Relaxed point defects in CaSnO3 (Pnma)

Each is one defect in a periodic cell, named by the atoms that it adds and removes. Nearby atoms may have rearranged, and its site needn't be the most stable one. Unless it was free, the lattice is the bulk crystal's, which may come from another functional.

Ca in place of one O atom (Ca17O47Sn16, charge +3, atomic moments summing to 0.6 μB), relaxed in r2SCAN:
80
Lattice="0 0 11.0263 -5.6838 -7.8943 5.5131 5.6838 -7.8943 5.5131" pbc="T T T"
O 0.254 -1.968 3.279
O 1.658 -4.388 3.843
O -1.129 -4.41 4.38
Ca 0.303 -5.92 5.466
Sn 2.806 -3.951 5.475
Ca -0.269 -1.961 5.54
O 2.649 -5.919 6.059
O -4.555 -7.986 6.542
O 1.121 -8.323 6.581
O 1.122 -3.516 6.582
O 3.983 -8.343 7.114
O -1.799 -8.062 7.209
O -1.797 -3.774 7.207
Ca -3.787 -5.922 7.446
O -0.137 -5.919 7.845
Ca -3.115 -9.823 8.173
Ca 2.522 -9.833 8.158
Sn 0.033 -7.931 8.259
Sn 5.59 -7.947 8.283
Ca 3.093 -5.919 8.335
Sn 0.033 -3.908 8.259
O 0.213 -9.889 8.797
O 0.213 -1.949 8.797
Ca -2.029 -5.919 9.152
O 1.663 -12.321 9.317
O 1.738 -7.512 9.347
O -3.945 -7.419 9.292
O 1.737 -4.326 9.348
O -1.224 -12.239 9.832
O 4.551 -7.469 9.941
O -1.012 -7.627 10.059
O -1.012 -4.212 10.059
O -2.648 -9.884 10.43
O 3.082 -9.873 10.41
Ca 0.074 -13.812 10.729
Sn 2.869 -11.794 10.886
Sn 2.858 -7.906 11.023
Ca 0.444 -5.92 10.962
Ca -0.299 -9.903 11.065
Sn -2.844 -7.974 11.056
Ca -0.299 -1.938 11.065
O -2.931 -5.92 11.425
O 2.659 -5.919 11.587
O 1.128 -11.75 12.054
O 1.189 -8.406 12.119
O -4.554 -8.289 12.069
O 1.189 -3.434 12.12
O -1.7 -11.391 12.626
O 4.022 -8.431 12.618
O -1.724 -8.326 12.727
O -1.724 -3.515 12.726
O -0.188 -5.92 13.146
O -0.272 -13.815 13.211
Ca -3.161 -9.903 13.671
Ca 2.57 -9.907 13.687
Sn 0.016 -7.887 13.736
Sn 5.657 -7.893 13.719
Sn 0.016 -3.953 13.736
Sn -0.093 -11.788 13.795
Ca -2.516 -5.919 13.758
Ca 3.093 -5.92 13.856
O 0.255 -9.872 14.305
O 1.74 -12.316 14.805
O -4.021 -7.41 14.832
O 1.66 -7.454 14.867
O 4.461 -7.493 15.347
O -1.126 -7.433 15.408
O -1.134 -12.265 15.452
O -2.602 -9.861 15.922
O 3.036 -9.85 15.944
Ca 0.328 -13.814 16.444
Sn -2.815 -7.94 16.399
Sn -2.826 -11.828 16.536
Sn 2.807 -7.888 16.502
Sn 2.839 -11.76 16.568
Ca -0.269 -9.878 16.565
O 1.129 -11.444 17.582
O -1.662 -11.301 18.13
O -0.254 -13.814 18.695
Sn -0.027 -11.84 19.231

Ca in place of one O atom (Ca17O47Sn16, charge +1, atomic moments summing to 0.9 μB), loosely relaxed in r2SCAN:
80
Lattice="0 0 11.0263 -5.6838 -7.8943 5.5131 5.6838 -7.8943 5.5131" pbc="T T T"
Sn -0.005 -3.933 2.765
O 0.185 -1.993 3.387
O 1.788 -4.332 3.804
O -1.041 -4.421 4.471
Ca 0.809 -5.92 5.085
Ca -0.389 -2.141 5.607
O 2.852 -5.922 5.999
Ca -1.446 -5.913 6.153
O 1.151 -8.227 6.584
O 1.157 -3.613 6.589
O -4.696 -8.487 6.656
O 3.941 -8.342 7.206
O -1.736 -8.084 7.238
O -1.728 -3.748 7.241
O -0.082 -5.919 7.817
Ca 2.496 -9.88 8.192
Ca -3.178 -9.793 8.197
Sn 0.013 -7.9 8.315
Sn 5.619 -7.921 8.307
Ca 3.102 -5.92 8.336
Sn 0.014 -3.937 8.318
O 0.185 -9.854 8.817
Ca -2.531 -5.92 8.763
O 0.193 -1.982 8.824
O 1.667 -12.209 9.139
O -4.028 -7.501 9.372
O 1.689 -7.478 9.393
O 1.688 -4.364 9.396
O -1.122 -12.228 9.892
O 4.478 -7.45 9.926
O -1.163 -7.468 10.003
O -1.161 -4.373 10.005
O -2.615 -9.845 10.442
O 2.987 -9.888 10.461
Ca 0.087 -13.826 10.954
Sn -2.781 -11.781 11.02
Sn 2.517 -11.788 10.968
Sn 2.822 -7.899 11.04
Ca 0.322 -5.922 10.999
Sn 2.823 -3.945 11.041
Ca -0.349 -9.739 11.074
Sn -2.906 -7.922 11.066
Ca -0.349 -2.094 11.079
O -3.113 -5.92 11.538
O 2.635 -5.921 11.61
O -4.61 -8.41 12.051
O 1.11 -8.277 12.119
O 1.116 -3.553 12.123
O 0.984 -11.224 12.178
O -1.744 -11.396 12.721
O 3.953 -8.433 12.658
O -1.743 -8.29 12.727
O -1.737 -3.549 12.722
O -0.198 -13.814 13.234
O -0.176 -5.92 13.259
Ca -3.188 -9.864 13.697
Ca 2.505 -9.941 13.709
Sn 5.627 -7.917 13.694
Sn -0.065 -11.811 13.82
Sn -0.009 -7.907 13.792
Ca -2.53 -5.915 13.81
Ca 3.172 -5.924 13.829
O 0.182 -9.845 14.418
O -4.031 -7.496 14.676
O 1.783 -7.51 14.83
O 1.656 -12.234 14.884
O -1.205 -12.284 15.438
O 4.551 -7.511 15.401
O -1.052 -7.415 15.497
O -2.693 -9.851 15.965
O 3.069 -9.891 15.954
Ca 0.247 -13.814 16.409
Sn -3.147 -7.956 16.476
Sn 2.898 -7.956 16.535
Sn 2.779 -11.812 16.578
Ca -0.385 -9.708 16.635
O 1.069 -11.329 17.557
O -1.73 -11.299 18.169
O -0.296 -13.815 18.642
Sn -0.058 -11.818 19.205

Ca in place of one Sn atom (Ca17O48Sn15, charge -2), loosely relaxed in r2SCAN:
80
Lattice="0 0 11.0263 -5.6838 -7.8943 5.5131 5.6838 -7.8943 5.5131" pbc="T T T"
O 0.257 -2.124 3.378
O 1.698 -4.488 3.88
O -1.18 -4.449 4.408
Ca 0.31 -5.934 5.457
Sn -2.842 -3.947 5.513
Sn 2.841 -3.947 5.513
Ca -0.301 -1.928 5.549
O -3.062 -5.915 6.068
O 2.619 -5.91 6.102
O -4.475 -8.364 6.463
O 1.053 -8.27 6.545
O 1.131 -3.502 6.6
O 3.852 -8.35 7.105
O -1.701 -8.297 7.181
O -1.681 -3.513 7.17
O -0.232 -5.914 7.714
Ca 2.561 -9.863 8.207
Ca -3.213 -9.781 8.182
Sn -0.001 -7.894 8.269
Ca 5.682 -7.894 8.27
Ca -2.561 -5.927 8.332
Sn 0.005 -3.941 8.274
Sn 0 0.001 8.269
Ca 3.21 -6.007 8.359
O 0.231 -9.874 8.825
O 0.22 -1.977 8.88
O 1.714 -4.406 9.344
O 1.681 -12.273 9.368
O 1.698 -7.491 9.359
O -3.853 -7.438 9.434
O -1.131 -12.287 9.941
O -1.16 -4.404 9.916
O -1.056 -7.519 9.994
O 4.473 -7.42 10.075
O -2.62 -9.879 10.437
O 3.06 -9.872 10.472
Ca 0.313 -5.9 10.936
Ca 0.3 -13.864 10.991
Sn -2.805 -7.886 11.047
Sn -2.842 -3.947 11.026
Sn 2.841 -3.947 11.027
Ca -0.311 -9.854 11.083
Sn 2.83 -7.881 11.068
Ca -0.34 -1.932 11.17
O -3.036 -5.902 11.641
O 2.564 -5.9 11.649
O 1.18 -11.339 12.132
O -4.529 -8.34 12.136
O 1.14 -8.333 12.132
O 1.129 -3.535 12.086
O -1.699 -11.301 12.659
O -1.692 -8.326 12.704
O -1.693 -3.533 12.687
O 3.955 -8.323 12.76
O -0.259 -13.663 13.162
O -0.222 -5.937 13.192
Ca 2.523 -9.896 13.688
Ca -3.171 -9.848 13.69
Sn -0.022 -11.798 13.771
Sn -0.001 -7.894 13.783
Sn 0.021 -3.988 13.794
Ca -2.524 -5.892 13.878
Ca 3.171 -5.939 13.876
O 0.222 -9.851 14.373
O -3.955 -7.466 14.805
O 1.692 -12.257 14.878
O 1.691 -7.462 14.861
O -1.14 -7.455 15.434
O 4.528 -7.45 15.43
O -1.129 -12.251 15.48
O -2.566 -9.888 15.919
O 3.036 -9.886 15.925
Ca 0.338 -13.856 16.396
Sn -2.83 -7.906 16.496
Sn 2.804 -7.902 16.519
Ca -0.314 -9.889 16.627
O 1.158 -11.384 17.65
O -1.716 -11.382 18.223
O -0.221 -13.811 18.685
Sn -0.006 -11.848 19.292

Ca in place of one Sn atom (Ca17O48Sn15, charge -1, atomic moments summing to 0.9 μB), loosely relaxed in r2SCAN:
80
Lattice="0 0 11.0263 -5.6838 -7.8943 5.5131 5.6838 -7.8943 5.5131" pbc="T T T"
O 0.278 -2.124 3.405
O 1.684 -4.453 3.874
O -1.177 -4.44 4.405
Ca 0.306 -5.933 5.462
Sn -2.842 -3.947 5.513
Sn 2.841 -3.947 5.513
Ca -0.302 -1.95 5.598
O -3.073 -5.92 6.075
O 2.624 -5.91 6.089
O -4.465 -8.389 6.48
O 1.059 -8.267 6.547
O 1.142 -3.51 6.609
O 3.856 -8.353 7.108
O -1.701 -8.293 7.178
O -1.68 -3.519 7.168
O -0.223 -5.914 7.72
Ca 2.542 -9.864 8.2
Ca -3.177 -9.794 8.186
Sn -0.001 -7.894 8.27
Ca 5.683 -7.894 8.27
Ca -2.543 -5.926 8.34
Sn 0.005 -3.944 8.279
Sn 0 0 8.27
Ca 3.176 -5.994 8.353
O 0.221 -9.874 8.819
O 0.217 -1.977 8.867
O 1.68 -12.268 9.371
O 1.699 -7.495 9.361
O -3.857 -7.436 9.432
O 1.712 -4.398 9.352
O -1.143 -12.278 9.931
O -1.159 -4.398 9.921
O -1.06 -7.522 9.992
O 4.463 -7.396 10.058
O -2.624 -9.879 10.45
O 3.073 -9.868 10.465
Ca 0.301 -13.841 10.942
Ca 0.309 -5.905 10.931
Sn -2.842 -3.947 11.026
Sn 2.842 -3.947 11.026
Ca -0.306 -9.854 11.079
Sn -2.804 -7.883 11.051
Sn 2.817 -7.891 11.069
Ca -0.349 -1.941 11.14
O -3.034 -5.901 11.641
O 2.576 -5.905 11.635
O 1.177 -11.348 12.135
O -4.53 -8.332 12.134
O 1.137 -8.339 12.134
O 1.132 -3.525 12.098
O -1.685 -11.335 12.666
O -1.692 -8.34 12.707
O 3.963 -8.322 12.742
O -1.691 -3.516 12.687
O -0.28 -13.663 13.135
O -0.228 -5.941 13.183
Ca -3.172 -9.855 13.695
Ca 2.532 -9.889 13.687
Sn -0.004 -11.788 13.789
Sn -0.001 -7.894 13.783
Sn 0.003 -3.999 13.777
Ca -2.534 -5.899 13.879
Ca 3.172 -5.932 13.871
O 0.228 -9.847 14.383
O -3.963 -7.467 14.823
O 1.69 -12.273 14.879
O 1.691 -7.449 14.858
O 4.529 -7.457 15.431
O -1.138 -7.449 15.432
O -1.132 -12.261 15.469
O -2.578 -9.883 15.932
O 3.033 -9.888 15.925
Ca 0.348 -13.846 16.425
Sn -2.818 -7.897 16.496
Sn 2.803 -7.905 16.514
Ca -0.31 -9.884 16.634
O 1.158 -11.39 17.645
O -1.713 -11.39 18.214
O -0.218 -13.811 18.698
Sn -0.006 -11.845 19.287

Sn in place of one O atom (Ca16O47Sn17, charge +2), loosely relaxed in r2SCAN:
80
Lattice="0 0 11.0263 -5.6838 -7.8943 5.5131 5.6838 -7.8943 5.5131" pbc="T T T"
O 0.197 -2.048 3.347
O 1.589 -4.487 3.761
O -1.214 -4.406 4.393
Sn 2.776 -3.973 5.444
Sn -2.872 -7.926 5.548
Ca 0.3 -5.908 5.468
Ca -0.467 -2.147 5.636
O -3.126 -5.932 5.968
O 2.632 -5.925 6.037
O -4.543 -8.394 6.625
O 1.1 -8.265 6.559
O 1.075 -3.612 6.562
O 3.951 -8.303 7.139
O -1.775 -3.619 7.199
O -1.811 -8.226 7.338
O -0.256 -5.93 7.726
Ca -3.189 -10.08 7.971
Ca 2.509 -9.808 8.201
Sn 5.6 -7.932 8.228
Ca -2.576 -5.829 8.207
Sn -0.018 -11.805 8.268
Sn 0.048 -7.882 8.269
Ca 3.184 -5.887 8.266
Sn -0.045 -3.979 8.281
O 0.185 -9.843 8.833
O 0.141 -2.034 8.823
O 1.862 -7.501 9.246
O 1.705 -4.352 9.306
O 1.6 -12.232 9.414
O -1.228 -12.273 9.862
O 4.598 -7.478 9.98
O -1.247 -4.539 9.965
O -2.718 -9.945 10.249
O -0.616 -7.521 10.151
Sn -3.808 -8.233 10.262
O 3.018 -9.886 10.461
Ca 0.624 -5.761 10.828
Ca 0.204 -13.813 10.899
Sn 2.754 -11.821 11.028
Sn 2.857 -7.903 11.002
Ca -0.367 -9.835 11.087
Ca -0.34 -1.949 11.081
Sn -1.952 -6.976 11.512
O 2.764 -5.906 11.556
O 1.124 -3.618 12.047
O 1.121 -11.386 12.142
O -4.651 -8.514 12.09
O -3.267 -5.588 12.081
O 1.205 -8.331 12.177
O -1.723 -11.418 12.613
O -1.663 -3.329 12.62
O 3.965 -8.345 12.68
O -1.621 -8.469 12.803
O -0.508 -6.026 12.939
O -0.17 -13.83 13.181
Ca -3.206 -9.895 13.659
Ca 2.527 -9.845 13.655
Sn -0.094 -3.979 13.72
Sn -0.01 -11.845 13.757
Sn 0.036 -7.956 13.844
Sn 5.639 -7.935 13.765
Ca 3.164 -5.943 13.847
Ca -2.637 -5.911 14.243
O 0.278 -9.915 14.41
O -4.026 -7.598 14.869
O 1.664 -7.402 14.872
O 1.618 -12.438 14.974
O -1.201 -12.268 15.338
O 4.514 -7.51 15.433
O -1.146 -7.475 15.497
O 3.027 -9.846 15.899
O -2.625 -9.861 15.986
Sn -2.81 -11.823 16.468
Sn 2.812 -7.89 16.509
Ca 0.121 -13.616 16.589
Sn 2.768 -11.743 16.572
Ca -0.319 -9.805 16.613
O 1.079 -11.262 17.64
O -1.65 -11.457 18.103
O -0.218 -13.827 18.806

Sn in place of one O atom (Ca16O47Sn17, charge +4), loosely relaxed in r2SCAN:
80
Lattice="0 0 11.0263 -5.6838 -7.8943 5.5131 5.6838 -7.8943 5.5131" pbc="T T T"
O 0.191 -2.007 3.336
O 1.709 -4.355 3.846
O -1.245 -4.476 4.582
Ca 0.721 -5.926 5.211
Ca -0.254 -1.915 5.583
Sn -1.864 -5.902 6.106
O 2.779 -5.921 6.05
O -4.584 -8.382 6.612
O 1.133 -8.273 6.581
O 1.13 -3.57 6.582
O -1.795 -8.218 7.129
O -1.804 -3.646 7.12
O 4.014 -8.316 7.162
O -0.344 -5.922 7.485
Ca 2.5 -9.782 8.056
Ca -3.157 -9.879 8.255
Sn -0.019 -7.922 8.26
Sn 5.656 -7.9 8.294
Ca 3.176 -5.919 8.344
Sn -0.019 -3.922 8.26
O 0.213 -9.866 8.85
O 0.202 -1.978 8.844
Ca -2.637 -5.924 8.865
O 1.629 -7.39 9.343
O 1.632 -4.445 9.344
O 1.639 -12.33 9.427
O -4.046 -7.567 9.432
O -1.172 -12.262 9.889
O -1.173 -7.474 9.915
O 4.504 -7.399 9.91
O -1.174 -4.372 9.911
O 3.132 -9.695 10.262
O -2.635 -9.865 10.507
Ca 0.187 -13.815 10.921
Sn 2.647 -11.442 10.902
Sn -2.795 -11.822 11.029
Sn 2.822 -7.82 11.012
Ca 0.277 -5.92 10.992
Sn 2.822 -4.017 11.013
Ca -0.353 -9.796 11.117
Sn -2.863 -7.931 11.079
Ca -0.345 -2.038 11.116
O -3.038 -5.921 11.467
O 2.589 -5.919 11.653
O 1.092 -11.348 12.12
O 1.138 -8.311 12.105
O 1.137 -3.53 12.106
O -4.515 -8.339 12.185
O 3.994 -8.39 12.628
O -1.674 -11.418 12.678
O -1.729 -8.271 12.762
O -1.729 -3.571 12.76
O -0.086 -13.813 13.209
O -0.246 -5.921 13.318
Ca -3.186 -9.951 13.58
Sn -0.028 -11.833 13.807
Ca 2.528 -9.856 13.771
Sn 0.005 -7.896 13.779
Sn 5.646 -7.907 13.771
Ca -2.617 -5.922 13.769
Sn 0.004 -3.945 13.778
Ca 3.183 -5.919 13.866
O 0.193 -9.834 14.365
O 1.641 -12.168 14.942
O 1.714 -7.489 14.868
O -4.042 -7.412 14.942
O -1.179 -12.329 15.425
O 4.514 -7.474 15.403
O -1.239 -7.355 15.612
O -2.557 -10.031 15.785
O 3.053 -9.872 16.021
Sn -3.022 -8.276 16.428
Ca 0.262 -13.813 16.47
Sn 2.891 -7.914 16.541
Sn 2.822 -11.806 16.59
Ca -0.258 -9.927 16.613
O 1.169 -11.399 17.696
O -1.691 -11.35 18.145
O -0.194 -13.816 18.732
Sn -0.039 -11.828 19.285

Sn in place of one O atom (Ca16O47Sn17, charge +6), loosely relaxed in r2SCAN:
80
Lattice="0 0 11.0263 -5.6838 -7.8943 5.5131 5.6838 -7.8943 5.5131" pbc="T T T"
Sn -0.122 -3.901 2.755
O -0.31 -1.741 3.62
O 1.684 -3.668 3.831
O -1.18 -4.273 4.497
Sn 1.261 -1.815 4.834
Ca 0.213 -5.956 5.432
O 2.522 -5.883 5.978
O -3.169 -5.993 6.058
Ca -0.95 -2.043 6.211
O 1.151 -3.264 6.399
O -4.502 -8.525 6.54
O 1.17 -8.271 6.616
O -1.654 -8.197 7.146
O 3.922 -8.205 7.223
O -1.867 -3.695 7.293
O -0.131 -5.872 7.678
Ca -2.887 -9.914 7.841
Sn -5.635 -7.892 8.007
Ca 3.032 -5.867 8.236
Ca 2.557 -9.79 8.273
Sn 0.041 -7.852 8.259
Ca -2.539 -5.923 8.288
Sn -0.048 -3.976 8.294
O 0.06 -1.954 8.571
O 0.155 -9.836 8.79
O -3.987 -7.853 9.328
O 1.818 -7.505 9.318
O 1.681 -4.241 9.294
O 1.645 -12.281 9.377
O -1.165 -12.253 9.875
O -1.076 -7.259 9.885
O -1.135 -4.248 9.985
O -2.446 -9.737 10.507
O 2.789 -9.842 10.641
Ca 0.254 -13.782 10.907
Ca -0.32 -2.043 10.929
Sn 2.727 -11.933 11.046
Sn 2.838 -3.982 10.978
Sn -2.712 -11.907 11.067
Ca -0.19 -9.995 11.076
Sn -2.572 -7.677 11.107
Ca 0.218 -5.717 11.076
Sn 2.505 -7.877 11.154
O 2.53 -5.922 11.573
O -3.042 -5.839 11.642
O -4.657 -8.294 11.835
O 1.109 -3.531 12.149
O 1.067 -11.532 12.166
O 0.905 -8.338 12.17
O -1.723 -11.444 12.731
O 3.839 -8.157 12.69
O -1.717 -3.395 12.68
O -1.803 -8.234 12.833
O -0.242 -13.861 13.258
O -0.226 -5.867 13.338
Ca -3.134 -9.869 13.801
Ca 2.369 -9.895 13.787
Sn 5.641 -7.839 13.794
Ca 3.134 -5.871 13.82
Sn -0.036 -11.874 13.855
Sn -0.066 -7.884 13.865
Ca -2.578 -5.933 13.93
O 0.13 -9.896 14.399
O -3.992 -7.597 14.803
O 1.658 -12.349 14.926
O 1.661 -7.413 14.86
O -1.253 -12.514 15.378
O 4.535 -7.476 15.47
O -1.191 -7.438 15.469
O 3.015 -9.83 15.952
O -2.583 -9.902 16.06
Sn 2.819 -11.766 16.541
Sn -2.849 -7.909 16.498
Sn 2.814 -7.883 16.504
Ca 0.358 -13.663 16.563
Ca -0.254 -9.801 16.658
O 1.104 -11.454 17.585
O -1.649 -11.565 18.123
O -0.198 -13.82 18.75
Sn 0.027 -11.818 19.264

Sn in place of one O atom (Ca16O47Sn17, charge +3, atomic moments summing to 0.8 μB), loosely relaxed in r2SCAN:
80
Lattice="0 0 11.0263 -5.6838 -7.8943 5.5131 5.6838 -7.8943 5.5131" pbc="T T T"
O 0.308 -1.949 3.442
O 1.598 -4.466 3.762
O -1.2 -4.367 4.394
Sn -2.87 -7.921 5.543
Ca 0.293 -5.903 5.466
Sn 2.779 -3.982 5.453
Ca -0.49 -2.163 5.704
O -3.119 -5.924 5.955
O 2.626 -5.934 6.027
O 1.1 -8.279 6.551
O 1.077 -3.625 6.575
O -4.531 -8.392 6.67
O 3.916 -8.333 7.142
O -1.784 -3.622 7.212
O -1.801 -8.222 7.311
O -0.253 -5.933 7.728
Ca -3.121 -10.074 7.971
Ca 2.479 -9.832 8.201
Sn 0.042 -7.883 8.246
Sn 5.549 -7.915 8.186
Ca -2.578 -5.84 8.199
Sn -0.018 -11.811 8.267
Ca 3.146 -5.848 8.251
Sn -0.052 -3.989 8.293
O 0.164 -9.839 8.82
O 0.135 -2.04 8.818
O 1.827 -7.471 9.273
O 1.686 -4.353 9.329
O 1.609 -12.21 9.406
O -1.233 -12.273 9.852
O 4.657 -7.499 9.985
O -1.25 -4.573 9.988
O -0.745 -7.527 10.099
O -2.695 -9.948 10.285
Sn -3.878 -8.324 10.268
O 3.022 -9.878 10.456
Ca 0.643 -5.812 10.821
Ca 0.207 -13.799 10.881
Sn 2.751 -11.813 11.032
Sn 2.874 -7.903 10.996
Ca -0.369 -9.837 11.079
Ca -0.326 -1.95 11.067
O 2.793 -5.91 11.543
Sn -1.907 -6.944 11.556
O -3.291 -5.63 12.022
O 1.116 -11.38 12.137
O -4.607 -8.529 12.124
O 1.187 -8.293 12.144
O 1.133 -3.602 12.073
O -1.726 -11.438 12.62
O -1.652 -3.332 12.644
O 3.982 -8.357 12.668
O -1.629 -8.481 12.778
O -0.515 -6.019 12.937
O -0.176 -13.837 13.173
Ca -3.204 -9.91 13.667
Ca 2.517 -9.837 13.652
Sn -0.07 -3.942 13.738
Sn -0.009 -11.843 13.753
Sn 0.033 -7.951 13.837
Sn 5.641 -7.935 13.779
Ca 3.166 -5.938 13.843
Ca -2.637 -5.891 14.249
O 0.267 -9.907 14.395
O -4.032 -7.583 14.884
O 1.669 -7.408 14.856
O 1.614 -12.432 14.967
O -1.214 -12.263 15.322
O 4.52 -7.521 15.448
O -1.154 -7.463 15.473
O 3.039 -9.852 15.891
O -2.636 -9.859 15.994
Sn -2.814 -11.821 16.47
Sn 2.803 -7.896 16.498
Ca 0.105 -13.599 16.584
Sn 2.776 -11.738 16.558
Ca -0.314 -9.822 16.604
O 1.101 -11.282 17.644
O -1.626 -11.464 18.082
O -0.206 -13.834 18.812

Sn in place of one O atom (Ca16O47Sn17, charge +5, atomic moments summing to 0.8 μB), loosely relaxed in r2SCAN:
80
Lattice="0 0 11.0263 -5.6838 -7.8943 5.5131 5.6838 -7.8943 5.5131" pbc="T T T"
O 0.188 -2.006 3.307
O 1.711 -4.326 3.83
O -1.271 -4.52 4.621
Ca 0.761 -5.922 5.134
Ca -0.211 -1.864 5.542
O 2.793 -5.921 6.023
Sn -1.712 -5.919 6.178
O -4.606 -8.366 6.595
O 1.102 -8.29 6.573
O 1.103 -3.551 6.575
O 3.998 -8.309 7.166
O -1.911 -7.907 7.164
O -1.91 -3.932 7.163
O -0.185 -5.92 7.48
Ca 2.503 -9.79 8.07
Ca -3.167 -9.846 8.266
Sn 0.021 -7.897 8.285
Sn 5.649 -7.896 8.288
Ca 3.18 -5.92 8.337
Sn 0.022 -3.943 8.285
O 0.19 -9.851 8.832
O 0.188 -1.99 8.832
Ca -2.673 -5.92 8.886
O 1.612 -12.358 9.427
O -4.055 -7.589 9.442
O 1.667 -7.398 9.353
O 1.667 -4.441 9.355
O -1.192 -12.238 9.877
O -1.161 -7.467 9.915
O 4.516 -7.414 9.919
O -1.161 -4.374 9.915
O 3.152 -9.728 10.283
O -2.646 -9.854 10.516
Ca 0.116 -13.816 10.916
Sn 2.625 -11.483 10.89
Sn -2.807 -11.807 11.033
Sn 2.84 -7.832 11.021
Ca 0.3 -5.921 11.002
Sn 2.839 -4.009 11.022
Ca -0.357 -9.806 11.104
Sn -2.855 -7.921 11.085
Ca -0.356 -2.033 11.105
O -3.034 -5.921 11.46
O 2.613 -5.92 11.663
O 1.079 -11.364 12.11
O 1.14 -8.317 12.084
O 1.143 -3.522 12.087
O -4.502 -8.32 12.201
O 4.002 -8.462 12.619
O -1.686 -11.426 12.68
O -1.733 -8.256 12.775
O -1.733 -3.585 12.775
O -0.072 -13.814 13.212
O -0.229 -5.92 13.338
Ca -3.181 -9.944 13.585
Sn 0.017 -7.904 13.747
Sn 0.017 -3.937 13.748
Sn -0.034 -11.838 13.802
Ca 2.516 -9.888 13.781
Sn 5.629 -7.91 13.762
Ca -2.616 -5.92 13.77
Ca 3.177 -5.92 13.875
O 0.187 -9.833 14.335
O 1.713 -7.516 14.854
O -4.07 -7.38 14.937
O 1.628 -12.145 14.957
O -1.166 -12.318 15.434
O 4.491 -7.497 15.389
O -1.272 -7.318 15.648
O -2.533 -10.006 15.799
O 3.038 -9.882 16.03
Sn -3.059 -8.251 16.403
Ca 0.262 -13.815 16.474
Sn 2.877 -7.928 16.545
Sn 2.829 -11.814 16.599
Ca -0.213 -9.979 16.57
O 1.182 -11.417 17.716
O -1.681 -11.275 18.133
O -0.237 -13.815 18.723
Sn -0.055 -11.826 19.276

Sn in place of one Ca atom (Ca15O48Sn17, charge +2), loosely relaxed in r2SCAN:
80
Lattice="0 0 11.0263 -5.6838 -7.8943 5.5131 5.6838 -7.8943 5.5131" pbc="T T T"
O 0.219 -1.937 3.332
O 1.693 -4.358 3.828
O -1.142 -4.357 4.423
Ca 0.301 -5.92 5.441
Sn 2.845 -3.951 5.484
Sn -2.839 -3.943 5.506
Ca -0.292 -2.023 5.591
O 2.635 -5.923 6.024
O -3.053 -5.922 6.057
O -4.515 -8.316 6.635
O 1.161 -8.306 6.612
O 1.159 -3.545 6.612
O -1.723 -8.288 7.21
O 3.981 -8.295 7.18
O -1.722 -3.558 7.208
O -0.179 -5.923 7.726
Ca -3.141 -9.926 8.156
Ca 2.536 -9.84 8.204
Sn 0.009 -0.022 8.233
Sn 0.003 -7.894 8.279
Sn 5.674 -7.887 8.255
Ca -2.503 -5.923 8.316
Ca 3.086 -5.922 8.27
Sn 0.002 -3.952 8.28
O 0.218 -9.861 8.835
O 0.217 -1.986 8.839
O 1.669 -12.279 9.355
O 1.734 -7.484 9.366
O 1.731 -4.366 9.368
O -4.126 -7.29 9.518
O -1.147 -12.32 9.862
O -1.185 -7.436 9.934
O -1.186 -4.415 9.933
O 4.656 -7.331 10.055
O -2.607 -9.873 10.424
O 3.085 -9.843 10.462
Ca 0.31 -13.817 10.943
Ca 0.31 -5.924 10.948
Sn -2.827 -7.931 11.048
Sn 2.845 -7.876 11.05
Sn 2.843 -3.97 11.048
Ca -0.275 -9.88 11.097
Ca -0.276 -1.959 11.099
O -3.268 -5.922 11.619
O 2.592 -5.922 11.626
O 1.168 -11.42 12.145
O -4.527 -8.373 12.108
O 1.14 -8.332 12.122
O 1.14 -3.511 12.122
O -1.704 -11.445 12.693
O -1.705 -8.331 12.7
O 3.998 -8.326 12.682
O -1.707 -3.514 12.701
O -0.243 -13.816 13.208
O -0.257 -5.922 13.202
Ca -3.15 -9.898 13.716
Ca 2.543 -9.817 13.67
Sn -0.009 -11.85 13.763
Sn -0.007 -7.9 13.779
Sn -0.007 -3.945 13.779
Ca -2.54 -5.922 13.901
Ca 3.14 -5.923 13.871
O 0.219 -9.907 14.357
O -4.015 -7.46 14.87
O 1.694 -7.488 14.853
O 1.561 -12.442 15.026
O 4.538 -7.422 15.376
O -1.141 -7.488 15.451
O -1.026 -12.41 15.565
O 3.078 -9.866 15.938
O -2.599 -9.898 15.975
Sn 0.39 -13.814 16.353
Sn -2.839 -7.901 16.533
Sn 2.845 -7.894 16.51
Sn 2.86 -11.807 16.561
Ca -0.293 -9.821 16.616
O 1.146 -11.383 17.61
O -1.686 -11.415 18.193
O -0.16 -13.819 18.392
Sn 0.007 -11.826 19.26
